Relaxed point defects in Y3ZnN (Pnma)

Each is one defect in a periodic cell, named by the atoms that it adds and removes. Nearby atoms may have rearranged, and its site needn't be the most stable one. Unless it was free, the lattice is the bulk crystal's, which may come from another functional.

One interstitial H atom (HN8Y24Zn8), relaxed in r2SCAN with the lattice free:
41
Lattice="-6.7559 0 -6.6299 6.7694 0 -6.6436 -0.0067 -9.4847 6.6367" pbc="T T T"
Y -1.529 -0.375 -11.472
Zn 0.166 -2.384 -10.094
Y -0.033 -2.384 -7.238
N 0.027 -4.744 -6.643
Zn -3.239 -2.384 -6.57
N -6.746 -0.008 -6.632
N 0.027 -0.025 -6.643
Zn 3.527 -2.384 -6.535
Y 0.071 -7.12 -6.106
Y -4.92 -4.384 -5.114
Y 1.864 -4.407 -5.14
Y -4.92 -0.385 -5.114
Y 1.864 -0.362 -5.139
H -0.331 -2.384 -4.974
Y -1.554 -4.337 -4.856
Y -1.554 -0.432 -4.856
Y 5.227 -4.394 -4.842
Y 3.473 -7.136 -3.855
Y -3.289 -7.117 -3.848
N -3.365 -4.752 -3.319
N 3.396 -4.764 -3.333
Zn 0.207 -2.384 -3.253
N -3.365 -0.017 -3.319
N 3.396 -0.005 -3.333
Zn -0.128 -7.122 -3.234
Y -3.473 -2.384 -2.765
Y 3.341 -2.384 -2.82
Y 1.572 -9.094 -1.806
Y -5.191 -5.16 -1.799
Y 1.568 -5.127 -1.809
Y -1.818 -9.115 -1.521
Y 4.957 -9.126 -1.538
Y -1.805 -5.127 -1.531
Y 4.945 -5.138 -1.528
Y -0.069 -2.384 -0.471
Zn -3.499 -7.127 -0.084
Zn 3.263 -7.126 -0.091
N 0.01 -4.761 -0.002
Y 0.064 -7.133 0.531
Zn -0.135 -7.131 3.402
Y 1.561 -9.126 4.828

One N vacancy (N11Y36Zn12), relaxed in r2SCAN:
59
Lattice="6.7537 0 -6.6411 0 -9.4784 0 0 -18.9569 -19.9234" pbc="T T T"
Y 5.156 -23.269 -24.793
Y 5.12 -19.389 -24.75
Zn 6.65 -16.595 -23.127
Y 3.303 -21.338 -22.677
Y 4.968 -24.092 -21.477
Y 4.977 -18.568 -21.466
Y 6.702 -21.331 -20.464
Zn 3.265 -16.591 -20.002
Zn 3.509 -21.324 -19.833
Y 0.052 -25.985 -19.318
Y 1.801 -23.277 -18.358
Y 1.839 -19.385 -18.323
Y 5.169 -13.832 -18.159
Y 5.188 -19.341 -18.147
Y 3.42 -16.58 -17.146
Zn 0.119 -21.317 -16.677
N 3.376 -18.96 -16.608
N 3.378 -14.213 -16.603
Zn 6.641 -16.583 -16.522
Y 3.353 -21.33 -16.041
Y 1.596 -18.572 -15.033
Y 1.594 -14.604 -15.041
Y 4.964 -18.558 -14.838
Y 4.97 -14.612 -14.842
Y 6.696 -11.849 -13.826
Zn 3.27 -16.585 -13.373
N 0.004 -18.958 -13.278
N 0.001 -14.218 -13.282
N 6.75 -9.477 -13.287
Zn 3.484 -11.85 -13.191
Y 0.057 -16.586 -12.738
Y 1.784 -13.823 -11.723
Y 1.79 -9.877 -11.726
Y 5.16 -13.831 -11.523
Y 5.158 -9.863 -11.531
Y 3.401 -7.105 -10.523
N 3.376 -14.223 -9.962
Zn 0.113 -11.852 -10.042
N 3.377 -9.476 -9.956
Zn 6.634 -7.118 -9.888
Y 3.334 -11.855 -9.419
Y 1.585 -14.604 -8.406
Y 1.566 -9.094 -8.418
Y 4.915 -9.05 -8.241
Y 4.953 -5.159 -8.207
Y 6.701 -2.45 -7.246
Zn 3.245 -7.111 -6.731
N -0.001 -14.217 -6.641
Zn 3.489 -11.844 -6.562
Y 0.052 -7.105 -6.101
Y 1.776 -9.867 -5.099
Y 1.786 -4.343 -5.087
Y 3.451 -7.097 -3.888
Zn 0.104 -11.84 -3.437
N 3.377 -4.739 -3.321
N 3.377 0 -3.321
Y 1.634 -9.046 -1.814
Y 1.597 -5.166 -1.771
N 0 -4.739 0
